Relaxed surfaces of ThBe13 (Fm-3c)

Miller indices refer to the conventional cell with roughly a = 10.4 Å. A slab's termination, or an adsorbate's site, needn't be the most stable one. Unless it was free, the lattice is the bulk crystal's, which may come from another functional.

A (100) slab with Th2 beyond the crystal's formula (52 Be and 6 Th atoms), relaxed in r2SCAN:
58
Lattice="7.3201 0 0 0 7.3201 0 0 0 25.9722" pbc="T T F"
Th 3.66 0 7.889
Th 0 3.66 7.889
Be 0.825 0.825 8.611
Be 4.485 2.835 8.611
Be 2.835 4.485 8.611
Be 6.495 6.495 8.611
Be 6.015 1.305 9.198
Be 2.355 2.355 9.198
Be 4.965 4.965 9.198
Be 1.305 6.015 9.198
Be 0 0 10.385
Be 2.113 0.436 10.386
Be 4.097 1.547 10.386
Be 0.436 2.113 10.386
Be 5.773 3.224 10.386
Be 3.66 3.66 10.385
Be 1.547 4.097 10.386
Be 6.884 5.207 10.386
Be 3.224 5.773 10.386
Be 5.207 6.884 10.386
Be 6.034 1.286 11.575
Be 2.374 2.374 11.575
Be 4.946 4.946 11.575
Be 1.286 6.034 11.575
Be 0.817 0.817 12.195
Be 4.477 2.843 12.195
Be 2.843 4.477 12.195
Be 6.503 6.503 12.195
Th 3.66 0 12.986
Th 0 3.66 12.986
Be 6.503 0.817 13.777
Be 2.843 2.843 13.777
Be 4.477 4.477 13.777
Be 0.817 6.503 13.777
Be 1.286 1.286 14.397
Be 4.946 2.374 14.397
Be 2.374 4.946 14.397
Be 6.034 6.034 14.397
Be 0 0 15.587
Be 5.207 0.436 15.586
Be 3.224 1.547 15.586
Be 6.884 2.113 15.586
Be 1.547 3.224 15.586
Be 3.66 3.66 15.587
Be 5.773 4.097 15.586
Be 0.436 5.207 15.586
Be 4.097 5.773 15.586
Be 2.113 6.884 15.586
Be 1.305 1.305 16.774
Be 4.965 2.355 16.774
Be 2.355 4.965 16.774
Be 6.015 6.015 16.774
Be 6.495 0.825 17.361
Be 2.835 2.835 17.361
Be 4.485 4.485 17.361
Be 0.825 6.495 17.361
Th 3.66 0 18.083
Th 0 3.66 18.083

A (100) slab with Be2Th4 beyond the crystal's formula (106 Be and 12 Th atoms), relaxed in r2SCAN:
118
Lattice="7.3201 0 0 0 14.6402 0 0 0 27.5257" pbc="T T F"
Be 6.355 6.364 8.065
Th 0.018 3.669 8.603
Th 3.649 7.324 8.598
Th 7.306 10.97 8.654
Th 3.659 14.635 8.657
Be 6.479 0.803 9.389
Be 2.855 2.829 9.384
Be 4.522 4.525 9.359
Be 0.784 6.423 9.362
Be 6.439 8.122 9.358
Be 2.813 10.157 9.385
Be 4.476 11.796 9.398
Be 0.82 13.81 9.383
Be 1.311 1.301 9.964
Be 4.976 2.353 9.959
Be 2.373 4.951 9.984
Be 1.302 8.633 9.957
Be 4.937 9.685 9.999
Be 2.346 12.282 9.976
Be 6.008 13.327 9.973
Be 6.012 6.009 10.084
Be 2.103 6.868 11.142
Be 6.861 9.423 11.143
Be 0 0.001 11.156
Be 5.204 0.431 11.161
Be 3.225 1.552 11.157
Be 6.884 2.113 11.156
Be 1.562 3.22 11.161
Be 3.672 3.664 11.152
Be 5.781 4.093 11.163
Be 0.456 5.193 11.181
Be 4.096 5.774 11.162
Be 0.008 7.324 11.155
Be 5.195 7.771 11.18
Be 3.216 8.86 11.16
Be 1.531 10.54 11.158
Be 3.646 10.974 11.166
Be 5.76 11.414 11.164
Be 0.432 12.53 11.159
Be 4.092 13.086 11.167
Be 2.114 14.198 11.16
Be 1.283 1.29 12.343
Be 4.953 2.375 12.346
Be 6.042 6.035 12.348
Be 1.287 8.598 12.337
Be 2.364 12.26 12.35
Be 2.385 4.941 12.352
Be 4.931 9.693 12.355
Be 6.028 13.355 12.351
Be 6.5 0.821 12.971
Be 2.853 2.84 12.977
Be 4.481 4.474 12.98
Be 0.838 6.499 12.978
Be 6.502 8.146 12.979
Be 2.828 10.161 12.982
Be 4.462 11.792 12.991
Be 0.81 13.823 12.975
Th 3.651 0.004 13.761
Th 0.009 3.656 13.765
Th 3.665 7.32 13.767
Th 7.315 10.98 13.759
Be 0.807 0.82 14.549
Be 6.518 6.508 14.535
Be 0.832 8.14 14.544
Be 4.478 10.154 14.546
Be 2.822 11.802 14.548
Be 6.499 13.827 14.546
Be 4.48 2.839 14.555
Be 2.85 4.477 14.551
Be 6.027 1.286 15.179
Be 2.377 2.37 15.182
Be 4.952 4.945 15.175
Be 1.296 6.04 15.176
Be 6.05 8.607 15.171
Be 2.373 9.702 15.188
Be 4.938 12.265 15.177
Be 1.275 13.359 15.174
Be 5.786 10.529 16.346
Be 3.204 13.108 16.344
Be 2.098 0.44 16.365
Be 4.096 1.547 16.369
Be 0.435 2.108 16.369
Be 5.776 3.229 16.365
Be 3.66 3.659 16.37
Be 1.546 4.102 16.366
Be 6.889 5.215 16.359
Be 3.228 5.77 16.366
Be 5.22 6.886 16.362
Be 0.014 7.326 16.359
Be 2.129 7.76 16.368
Be 4.119 8.877 16.383
Be 0.445 9.44 16.366
Be 3.652 10.976 16.37
Be 1.557 11.432 16.384
Be 6.884 12.526 16.364
Be 5.199 14.207 16.362
Be 7.308 14.637 16.374
Be 4.968 12.291 17.442
Be 1.314 6.018 17.55
Be 6.043 8.616 17.527
Be 1.287 13.349 17.542
Be 6.005 1.307 17.567
Be 2.349 2.359 17.561
Be 4.972 4.973 17.553
Be 2.358 9.667 17.569
Be 0.806 0.831 18.142
Be 4.501 2.857 18.136
Be 2.841 4.49 18.143
Be 6.504 6.504 18.128
Be 0.847 8.143 18.141
Be 4.541 10.178 18.168
Be 2.876 11.878 18.163
Be 6.458 13.775 18.167
Th 0.001 3.665 18.869
Th 3.674 7.33 18.872
Th 0.011 10.976 18.927
Th 3.642 14.632 18.923
Be 4.625 11.936 19.461

A (100) slab with Be11Th5 beyond the crystal's formula (102 Be and 12 Th atoms), relaxed in r2SCAN:
114
Lattice="7.3201 0 0 0 14.6402 0 0 0 25.9722" pbc="T T F"
Th 3.632 0.001 7.926
Th 7.313 3.649 7.893
Th 3.638 7.318 7.885
Th 0.009 10.94 7.92
Be 6.483 0.803 8.616
Be 2.826 2.824 8.609
Be 4.479 4.474 8.616
Be 0.801 6.472 8.625
Be 6.466 8.104 8.625
Be 2.768 10.094 8.562
Be 0.781 13.795 8.614
Be 1.303 1.299 9.191
Be 4.958 2.335 9.193
Be 2.339 4.955 9.205
Be 6.002 5.99 9.205
Be 1.272 8.592 9.218
Be 4.959 9.582 9.207
Be 2.261 12.278 9.19
Be 6.042 13.375 9.279
Be 3.679 10.998 10.268
Be 0.007 0.013 10.403
Be 5.203 0.433 10.394
Be 3.218 1.545 10.389
Be 6.882 2.12 10.392
Be 1.548 3.217 10.39
Be 3.651 3.654 10.387
Be 5.755 4.087 10.388
Be 0.427 5.189 10.398
Be 4.089 5.751 10.395
Be 2.103 6.874 10.391
Be 7.309 7.301 10.406
Be 5.191 7.723 10.4
Be 3.212 8.866 10.364
Be 6.866 9.416 10.385
Be 1.545 10.535 10.366
Be 5.794 11.416 10.376
Be 0.411 12.521 10.395
Be 4.096 13.12 10.364
Be 2.112 14.192 10.383
Be 4.936 9.709 11.539
Be 2.392 12.258 11.534
Be 1.281 1.28 11.574
Be 4.941 2.368 11.579
Be 2.366 4.94 11.579
Be 6.019 6.03 11.601
Be 1.277 8.597 11.586
Be 6.04 13.352 11.586
Be 4.48 11.797 12.149
Be 6.507 0.825 12.208
Be 2.831 2.829 12.193
Be 4.462 4.467 12.199
Be 0.808 6.495 12.227
Be 6.495 8.135 12.221
Be 2.844 10.165 12.175
Be 0.832 13.821 12.202
Th 3.666 0 12.988
Th 7.314 3.66 12.984
Th 3.648 7.327 12.986
Th 0.012 10.973 12.987
Be 2.852 11.805 13.745
Be 0.829 0.831 13.779
Be 4.474 2.835 13.764
Be 2.828 4.479 13.77
Be 6.5 6.503 13.823
Be 0.816 8.136 13.797
Be 4.485 10.165 13.751
Be 6.518 13.833 13.773
Be 6.039 1.292 14.394
Be 2.379 2.38 14.399
Be 4.94 4.949 14.386
Be 1.268 6.042 14.438
Be 6.044 8.591 14.433
Be 2.384 9.703 14.386
Be 4.961 12.27 14.371
Be 1.294 13.36 14.393
Be 0.009 0.006 15.585
Be 2.112 0.443 15.582
Be 4.099 1.54 15.58
Be 0.442 2.115 15.583
Be 5.777 3.227 15.578
Be 3.653 3.647 15.569
Be 1.548 4.109 15.59
Be 6.884 5.18 15.608
Be 3.249 5.779 15.577
Be 5.187 6.884 15.596
Be 2.115 7.766 15.606
Be 4.114 8.884 15.587
Be 0.448 9.435 15.608
Be 5.79 10.577 15.572
Be 3.671 10.999 15.566
Be 1.557 11.426 15.581
Be 6.892 12.549 15.577
Be 3.233 13.111 15.574
Be 5.225 14.213 15.584
Be 7.301 7.302 15.704
Be 4.939 4.926 16.693
Be 6.022 1.325 16.779
Be 2.357 2.361 16.781
Be 1.399 6.022 16.783
Be 6.021 8.718 16.765
Be 2.388 9.708 16.754
Be 4.979 12.31 16.767
Be 1.321 13.346 16.767
Be 4.514 10.196 17.347
Be 2.859 11.829 17.347
Be 0.834 0.836 17.363
Be 4.497 2.857 17.357
Be 2.879 4.506 17.358
Be 0.893 8.207 17.41
Be 6.501 13.826 17.356
Th 0.028 3.659 18.046
Th 3.667 0.011 18.079
Th 3.651 7.361 18.052
Th 0.022 10.982 18.087

A (100) slab with Be2Th2 beyond the crystal's formula (106 Be and 10 Th atoms), relaxed in r2SCAN:
116
Lattice="7.3201 0 0 0 14.6402 0 0 0 25.9722" pbc="T T F"
Th 3.677 0.006 7.871
Th 7.318 3.658 7.879
Th 3.639 7.315 7.86
Be 6.486 0.795 8.614
Be 2.838 2.826 8.606
Be 4.48 4.488 8.604
Be 0.837 6.52 8.602
Be 6.494 8.139 8.609
Be 2.869 10.15 8.621
Be 4.438 11.818 8.62
Be 0.815 13.826 8.622
Be 0.009 10.978 8.96
Be 1.305 1.308 9.18
Be 4.969 2.351 9.193
Be 2.351 4.968 9.193
Be 6.015 6.014 9.171
Be 1.289 8.661 9.194
Be 5.001 9.699 9.177
Be 2.312 12.264 9.177
Be 6.024 13.302 9.199
Be 5.204 0.452 10.402
Be 3.223 1.545 10.376
Be 6.878 2.101 10.373
Be 1.542 3.221 10.373
Be 3.658 3.662 10.376
Be 5.774 4.099 10.372
Be 0.442 5.223 10.367
Be 4.095 5.779 10.369
Be 2.11 6.875 10.393
Be 0.005 7.337 10.363
Be 5.21 7.775 10.354
Be 3.191 8.87 10.384
Be 6.866 9.413 10.421
Be 1.58 10.525 10.424
Be 3.659 10.978 10.371
Be 5.741 11.435 10.419
Be 0.45 12.544 10.428
Be 4.124 13.09 10.39
Be 2.111 14.181 10.365
Be 7.312 14.625 10.386
Be 1.289 1.282 11.57
Be 4.942 2.377 11.575
Be 2.37 4.944 11.569
Be 6.034 6.042 11.555
Be 1.277 8.607 11.566
Be 4.945 9.697 11.561
Be 2.381 12.265 11.571
Be 6.039 13.35 11.582
Be 6.505 0.814 12.197
Be 2.84 2.849 12.192
Be 4.478 4.475 12.183
Be 0.808 6.507 12.187
Be 6.502 8.14 12.202
Be 2.847 10.157 12.207
Be 4.473 11.799 12.215
Be 0.822 13.823 12.211
Th 7.318 3.662 12.983
Th 3.658 7.322 12.989
Th 0.002 10.978 12.983
Th 3.663 14.638 12.989
Be 0.82 0.811 13.78
Be 4.475 2.846 13.776
Be 2.838 4.477 13.761
Be 6.507 6.501 13.757
Be 0.813 8.143 13.766
Be 4.478 10.16 13.77
Be 2.852 11.793 13.785
Be 6.502 13.825 13.789
Be 6.038 1.283 14.397
Be 2.371 2.378 14.402
Be 4.941 4.95 14.39
Be 1.279 6.036 14.401
Be 6.035 8.604 14.411
Be 2.384 9.693 14.407
Be 4.947 12.258 14.417
Be 1.29 13.356 14.403
Be 3.21 5.756 15.545
Be 2.08 7.775 15.548
Be 2.118 0.439 15.599
Be 4.102 1.559 15.599
Be 0.437 2.115 15.596
Be 5.776 3.208 15.57
Be 3.668 3.675 15.587
Be 1.549 4.12 15.608
Be 6.856 5.21 15.582
Be 5.239 6.865 15.553
Be 0.001 7.322 15.601
Be 4.114 8.887 15.551
Be 0.469 9.43 15.588
Be 5.77 10.525 15.618
Be 3.655 10.963 15.609
Be 1.55 11.425 15.579
Be 6.885 12.521 15.603
Be 3.218 13.077 15.605
Be 5.206 14.201 15.6
Be 0.002 14.638 15.597
Be 6.011 1.309 16.779
Be 2.355 2.352 16.792
Be 4.956 4.998 16.774
Be 1.348 6.036 16.795
Be 5.979 8.601 16.795
Be 2.371 9.639 16.779
Be 4.965 12.286 16.801
Be 1.309 13.332 16.779
Be 3.651 7.322 17.012
Be 0.822 0.834 17.367
Be 4.494 2.865 17.358
Be 2.845 4.474 17.35
Be 6.542 6.482 17.352
Be 0.791 8.15 17.352
Be 4.486 10.161 17.363
Be 2.823 11.78 17.371
Be 6.5 13.812 17.368
Th 3.662 0.002 18.093
Th 7.303 3.654 18.101
Th 0.021 10.985 18.112

A (100) slab with Be4Th4 beyond the crystal's formula (108 Be and 12 Th atoms), relaxed in r2SCAN:
120
Lattice="10.3522 0 0 0 10.3522 0 0 0 27.5257" pbc="T T F"
Be 0 1.084 8.001
Be 0 9.268 8.001
Th 2.587 2.529 8.599
Th 7.765 2.529 8.599
Th 2.587 7.823 8.599
Th 7.765 7.823 8.599
Be 0 3.969 9.349
Be 0 6.383 9.349
Be 1.221 0 9.426
Be 9.131 0 9.426
Be 5.176 1.149 9.393
Be 4.018 5.176 9.376
Be 6.334 5.176 9.376
Be 5.176 9.203 9.393
Be 5.176 3.316 9.947
Be 1.85 5.176 9.923
Be 8.502 5.176 9.923
Be 5.176 7.036 9.947
Be 3.365 0 10.037
Be 6.987 0 10.037
Be 0 1.82 10.016
Be 0 8.532 10.016
Be 1.187 3.371 11.135
Be 9.165 3.371 11.135
Be 3.371 3.992 11.145
Be 6.981 3.992 11.145
Be 0 5.176 11.126
Be 5.176 5.176 11.146
Be 3.371 6.36 11.145
Be 6.981 6.36 11.145
Be 1.187 6.981 11.135
Be 9.165 6.981 11.135
Be 0 0 11.214
Be 5.176 0 11.174
Be 1.817 1.177 11.179
Be 8.535 1.177 11.179
Be 3.997 1.806 11.17
Be 6.355 1.806 11.17
Be 3.997 8.546 11.17
Be 6.355 8.546 11.17
Be 1.817 9.176 11.179
Be 8.535 9.176 11.179
Be 0 1.818 12.349
Be 5.176 3.358 12.344
Be 1.818 5.176 12.32
Be 8.535 5.176 12.32
Be 5.176 6.995 12.344
Be 0 8.534 12.349
Be 3.371 0 12.361
Be 6.981 0 12.361
Be 1.173 0 13.009
Be 9.179 0 13.009
Be 5.176 1.154 12.986
Be 0 4.027 12.959
Be 4.019 5.176 12.968
Be 6.333 5.176 12.968
Be 0 6.325 12.959
Be 5.176 9.198 12.986
Th 2.588 2.594 13.763
Th 7.764 2.594 13.763
Th 2.588 7.758 13.763
Th 7.764 7.758 13.763
Be 4.003 0 14.517
Be 6.349 0 14.517
Be 0 1.154 14.539
Be 0 9.198 14.539
Be 5.176 4.027 14.567
Be 1.157 5.176 14.558
Be 9.195 5.176 14.558
Be 5.176 6.325 14.567
Be 1.805 0 15.165
Be 8.547 0 15.165
Be 5.176 1.818 15.177
Be 0 3.358 15.182
Be 3.358 5.176 15.206
Be 6.994 5.176 15.206
Be 0 6.995 15.182
Be 5.176 8.534 15.177
Be 5.176 0 16.311
Be 3.359 1.177 16.347
Be 6.993 1.177 16.347
Be 3.359 9.176 16.347
Be 6.993 9.176 16.347
Be 0 0 16.352
Be 1.179 1.806 16.356
Be 9.174 1.806 16.356
Be 3.989 3.371 16.391
Be 6.363 3.371 16.391
Be 1.805 3.992 16.381
Be 8.548 3.992 16.381
Be 0 5.176 16.379
Be 5.176 5.176 16.399
Be 1.805 6.36 16.381
Be 8.548 6.36 16.381
Be 3.989 6.981 16.391
Be 6.363 6.981 16.391
Be 1.179 8.546 16.356
Be 9.174 8.546 16.356
Be 1.811 0 17.489
Be 8.541 0 17.489
Be 5.176 1.82 17.509
Be 5.176 8.532 17.509
Be 0 3.316 17.579
Be 3.326 5.176 17.603
Be 7.026 5.176 17.603
Be 0 7.036 17.579
Be 3.955 0 18.1
Be 6.397 0 18.1
Be 0 1.149 18.133
Be 0 9.203 18.133
Be 5.176 3.969 18.177
Be 1.158 5.176 18.15
Be 9.194 5.176 18.15
Be 5.176 6.383 18.177
Th 2.589 2.529 18.927
Th 7.763 2.529 18.927
Th 2.589 7.823 18.927
Th 7.763 7.823 18.927
Be 5.176 1.084 19.524
Be 5.176 9.268 19.524

A (100) slab (52 Be and 4 Th atoms), relaxed in r2SCAN:
56
Lattice="7.3201 0 0 0 7.3201 0 0 0 25.9722" pbc="T T F"
Th 3.66 0 7.854
Be 6.486 0.756 8.629
Be 2.904 2.826 8.629
Be 4.416 4.494 8.629
Be 0.834 6.564 8.629
Be 1.317 1.292 9.209
Be 4.952 2.343 9.209
Be 2.368 4.977 9.209
Be 6.003 6.028 9.209
Be 0 0 10.382
Be 5.207 0.467 10.376
Be 3.193 1.547 10.376
Be 6.866 2.114 10.375
Be 1.546 3.206 10.375
Be 3.66 3.66 10.382
Be 5.774 4.114 10.375
Be 0.454 5.206 10.375
Be 4.127 5.773 10.376
Be 2.113 6.853 10.376
Be 1.27 1.302 11.546
Be 4.962 2.39 11.546
Be 2.358 4.93 11.546
Be 6.051 6.018 11.546
Be 6.497 0.824 12.216
Be 2.836 2.837 12.216
Be 4.484 4.483 12.216
Be 0.823 6.496 12.216
Th 3.66 0 12.992
Th 0 3.66 12.98
Be 0.824 0.823 13.756
Be 4.483 2.836 13.756
Be 2.837 4.484 13.756
Be 6.496 6.497 13.756
Be 6.018 1.27 14.426
Be 2.39 2.358 14.426
Be 4.93 4.962 14.426
Be 1.302 6.051 14.426
Be 0 0 15.59
Be 2.114 0.454 15.597
Be 4.114 1.546 15.597
Be 0.467 2.113 15.597
Be 5.773 3.193 15.597
Be 3.66 3.66 15.59
Be 1.547 4.127 15.597
Be 6.853 5.207 15.597
Be 3.206 5.774 15.597
Be 5.206 6.866 15.597
Be 6.028 1.317 16.763
Be 2.343 2.368 16.763
Be 4.977 4.952 16.763
Be 1.292 6.003 16.763
Be 0.756 0.834 17.343
Be 4.494 2.904 17.343
Be 2.826 4.416 17.343
Be 6.564 6.486 17.343
Th 0 3.66 18.119

A (210) slab (130 Be and 10 Th atoms), relaxed in r2SCAN with the first 52 atoms held:
140
Lattice="10.3522 0 0 -5.1761 11.5741 0 0 0 26.9665" pbc="T T F"
Be 3.365 4.108 11.402
Be 6.987 4.108 11.402
Th 2.588 1.157 11.516
Th 7.764 1.157 11.516
Be 5.176 2.776 11.457
Be -1.811 9.781 11.63
Be 1.811 9.781 11.63
Be 0 11.113 11.575
Be -1.167 7.639 11.863
Be 1.167 7.639 11.863
Be -1.167 3.82 11.978
Be 1.167 3.82 11.978
Be 0 5.728 12.212
Be -3.365 8.216 12.151
Be 3.365 8.216 12.151
Be 5.176 11.401 12.44
Be 5.176 4.863 12.5
Be 0 9.259 12.673
Be 5.176 9.259 12.673
Be 0 2.081 12.846
Be 5.176 7.117 12.907
Be 5.176 1.217 13.134
Be -3.365 10.303 13.195
Be 3.365 10.303 13.195
Be 4.009 3.125 13.368
Be 6.343 3.125 13.368
Be -1.167 10.879 13.483
Be 1.167 10.879 13.483
Be -1.811 8.737 13.717
Be 1.811 8.737 13.717
Th -2.588 5.787 13.831
Th 2.588 5.787 13.831
Be 0 7.406 13.771
Be 1.811 2.837 13.944
Be 8.541 2.837 13.944
Be 0 4.168 13.89
Be 1.167 0.695 14.178
Be 9.185 0.695 14.178
Be 4.009 8.449 14.293
Be 6.343 8.449 14.293
Be 3.365 1.271 14.466
Be 6.987 1.271 14.466
Be 5.176 10.358 14.527
Be 5.176 4.457 14.754
Be 0 9.493 14.815
Be 0 2.315 14.988
Be 5.176 2.315 14.988
Be 5.176 0.173 15.222
Be 5.176 6.711 15.161
Be 0 5.846 15.449
Be 3.365 3.358 15.51
Be 6.987 3.358 15.51
Be 5.176 2.076 7.991
Be 0 11.543 8.025
Be 0 7.225 8.053
Be 5.176 11.552 8.056
Be 5.176 4.426 8.341
Be 0 9.347 8.425
Be 3.327 1.033 8.627
Be 7.025 1.033 8.627
Be 0 3.484 8.605
Be -1.12 5.482 8.772
Be 1.12 5.482 8.772
Be 1.114 1.621 8.918
Be 9.238 1.621 8.918
Th -2.616 8.13 9.092
Th 2.616 8.13 9.092
Be 5.176 9.795 9.2
Be -3.39 11.129 9.162
Be 3.39 11.129 9.162
Be 3.346 5.205 9.336
Be 7.006 5.205 9.336
Be 5.176 6.441 9.298
Be 3.989 3.029 9.505
Be 6.364 3.029 9.505
Be -1.153 10.74 9.675
Be 1.153 10.74 9.675
Be 1.819 3.594 9.813
Be 8.533 3.594 9.813
Be 5.176 1.083 9.949
Be 0 6.803 10.181
Be 0 0.253 10.296
Be 0 4.645 10.353
Be 5.176 4.64 10.376
Be 0 9.004 10.538
Be 0 2.498 10.617
Be 5.176 8.165 10.746
Be -1.826 5.692 10.858
Be 1.826 5.692 10.858
Be -4 10.077 11.048
Be 4 10.077 11.048
Be 3.999 6.279 11.176
Be 6.353 6.279 11.176
Be -1.163 7.755 15.663
Be 1.163 7.755 15.663
Be -1.165 3.915 15.819
Be 1.165 3.915 15.819
Be 0 0.456 16.082
Be 1.818 1.797 16.052
Be 8.534 1.797 16.052
Th -2.583 10.404 16.148
Th 2.583 10.404 16.148
Be 5.176 8.795 16.161
Be 3.365 7.441 16.305
Be 6.987 7.441 16.305
Be 4.006 5.298 16.495
Be 6.346 5.298 16.495
Be 3.993 1.514 16.609
Be 6.359 1.514 16.609
Be 5.176 3.415 16.841
Be -1.806 5.861 16.768
Be 1.806 5.861 16.768
Be 0 9.097 17.036
Be 0 2.539 17.139
Be 0 6.955 17.298
Be 5.176 6.918 17.437
Be 0 4.783 17.527
Be 0 11.396 17.454
Be 5.176 10.449 17.8
Be -1.868 8.007 17.866
Be 1.868 8.007 17.866
Be 1.133 0.803 17.981
Be 9.219 0.803 17.981
Be 4.029 8.603 18.049
Be 6.323 8.603 18.049
Be 5.176 4.964 18.336
Be 3.302 6.33 18.324
Be 7.05 6.33 18.324
Be 5.176 1.88 18.435
Be 3.371 0.534 18.5
Be 6.981 0.534 18.5
Th 2.571 3.446 18.503
Th 7.781 3.446 18.503
Be -1.089 9.975 18.73
Be 1.089 9.975 18.73
Be -1.122 6.154 18.848
Be 1.122 6.154 18.848
Be -3.264 10.563 18.863
Be 3.264 10.563 18.863
Be 0 8.117 19.064

A (211) slab (130 Be and 10 Th atoms), relaxed in r2SCAN with the first 48 atoms held:
140
Lattice="7.3201 0 0 0 17.9305 0 0 0 26.0804" pbc="T T F"
Be 6.495 3.36 11.192
Be 4.941 7.246 11.247
Be 0.825 12.326 11.192
Be 2.379 16.211 11.247
Be 1.554 0.372 11.297
Be 5.766 9.337 11.297
Be 1.281 2.616 11.455
Be 6.039 11.582 11.455
Be 6.864 1.269 11.931
Be 0.456 10.234 11.931
Be 2.835 7.246 12.036
Be 4.485 16.211 12.036
Be 0.825 4.708 12.144
Be 6.495 13.673 12.144
Be 3.204 1.719 12.25
Be 4.116 10.685 12.25
Be 4.941 0.372 12.726
Be 2.379 9.337 12.726
Be 5.214 2.616 12.884
Be 6.039 4.708 12.934
Be 2.106 11.582 12.884
Be 1.281 13.673 12.934
Be 4.485 8.593 12.989
Be 2.835 17.558 12.989
Be 0 2.988 13.147
Th 0 7.471 13.147
Be 0 11.954 13.147
Th 0 16.436 13.147
Be 4.485 6.349 13.305
Be 2.835 15.314 13.305
Be 1.281 1.269 13.36
Be 2.106 3.36 13.41
Be 6.039 10.234 13.36
Be 5.214 12.326 13.41
Be 2.379 5.605 13.568
Be 4.941 14.57 13.568
Be 4.116 4.257 14.044
Be 3.204 13.223 14.044
Be 6.495 1.269 14.149
Be 0.825 10.234 14.149
Be 2.835 7.696 14.257
Be 4.485 16.661 14.257
Be 0.456 4.708 14.363
Be 6.864 13.673 14.363
Be 6.039 3.36 14.839
Be 1.281 12.326 14.839
Be 5.766 5.605 14.997
Be 1.554 14.57 14.997
Be 2.858 1.321 7.987
Be 4.462 10.287 7.987
Be 6.463 7.821 8.083
Be 0.857 16.786 8.083
Be 4.093 4.664 8.279
Be 3.227 13.629 8.279
Be 2.409 3.359 8.601
Be 4.911 12.324 8.601
Be 2.102 5.562 8.728
Be 1.22 7.701 8.725
Be 5.218 14.527 8.728
Be 6.1 16.667 8.725
Th 7.305 1.549 8.831
Be 4.455 2.605 8.812
Be 7.281 5.949 8.765
Th 0.015 10.515 8.831
Be 2.865 11.57 8.812
Be 0.039 14.914 8.765
Be 4.52 0.4 9.097
Be 2.8 9.365 9.097
Be 5.948 4.26 9.232
Be 5.215 6.348 9.237
Be 1.372 13.226 9.232
Be 2.105 15.313 9.237
Be 4.948 8.622 9.333
Be 2.372 17.587 9.333
Be 3.183 7.239 9.768
Be 4.137 16.204 9.768
Be 0.773 4.264 9.92
Be 6.547 13.229 9.92
Be 2.839 1.733 10.079
Be 4.481 10.698 10.079
Be 6.824 7.705 10.176
Be 0.497 16.67 10.176
Be 1.256 6.365 10.577
Be 6.064 15.331 10.577
Be 1.539 8.603 10.73
Be 5.781 17.568 10.73
Be 4.966 1.731 10.831
Be 2.354 10.696 10.831
Be 6.496 5.59 10.888
Be 0.824 14.556 10.888
Be 3.652 8.957 11.015
Be 3.668 17.923 11.015
Th 3.638 4.501 11.053
Th 3.682 13.466 11.053
Be 4.943 7.694 15.04
Be 2.377 16.659 15.04
Be 0.833 2.623 15.134
Be 6.487 11.589 15.134
Th 3.679 1.485 15.215
Th 3.642 10.45 15.215
Be 3.647 5.971 15.275
Be 3.673 14.936 15.275
Be 0.788 0.379 15.417
Be 6.532 9.344 15.417
Be 2.358 4.269 15.456
Be 1.528 6.336 15.528
Be 4.962 13.234 15.456
Be 5.792 15.301 15.528
Be 1.282 8.592 15.689
Be 6.038 17.557 15.689
Be 6.851 7.241 16.192
Be 0.47 16.206 16.192
Be 4.463 4.274 16.308
Be 2.857 13.239 16.308
Be 6.537 1.729 16.383
Be 0.783 10.695 16.383
Be 3.262 7.706 16.515
Be 4.058 16.671 16.515
Be 4.968 6.38 16.836
Be 2.352 15.346 16.836
Be 5.234 8.615 16.994
Be 2.086 17.58 16.994
Be 1.312 1.675 17.102
Be 6.008 10.641 17.102
Be 2.79 5.579 17.197
Be 4.53 14.544 17.197
Be 2.797 3.335 17.426
Th 0.047 4.465 17.381
Be 4.524 12.3 17.426
Th 7.274 13.431 17.381
Be 1.362 7.269 17.478
Be 0.011 8.952 17.519
Be 5.958 16.234 17.478
Be 7.309 17.917 17.519
Be 5.191 0.373 17.575
Be 4.844 2.509 17.578
Be 2.129 9.338 17.575
Be 2.476 11.475 17.578
Be 3.179 1.256 17.991
Be 4.141 10.222 17.991
